Relaxed crystal structures

Hf3Ni3Sb4 (I-43d), relaxed in r2SCAN+rVV10:
{"group": "I-43d", "cell": {"a": 9.013}, "sites": [["Hf", "12a", 0.375, 0, 0.25], ["Ni", "12b", 0.875, 0, 0.25], ["Sb", "16c", 0.0821, 0.0821, 0.0821]]}

Hf3Ni3Sb4 (I-43d), relaxed in PBEsol:
{"group": "I-43d", "cell": {"a": 8.981}, "sites": [["Hf", "12a", 0.375, 0, 0.25], ["Ni", "12b", 0.875, 0, 0.25], ["Sb", "16c", 0.0833, 0.0833, 0.0833]]}
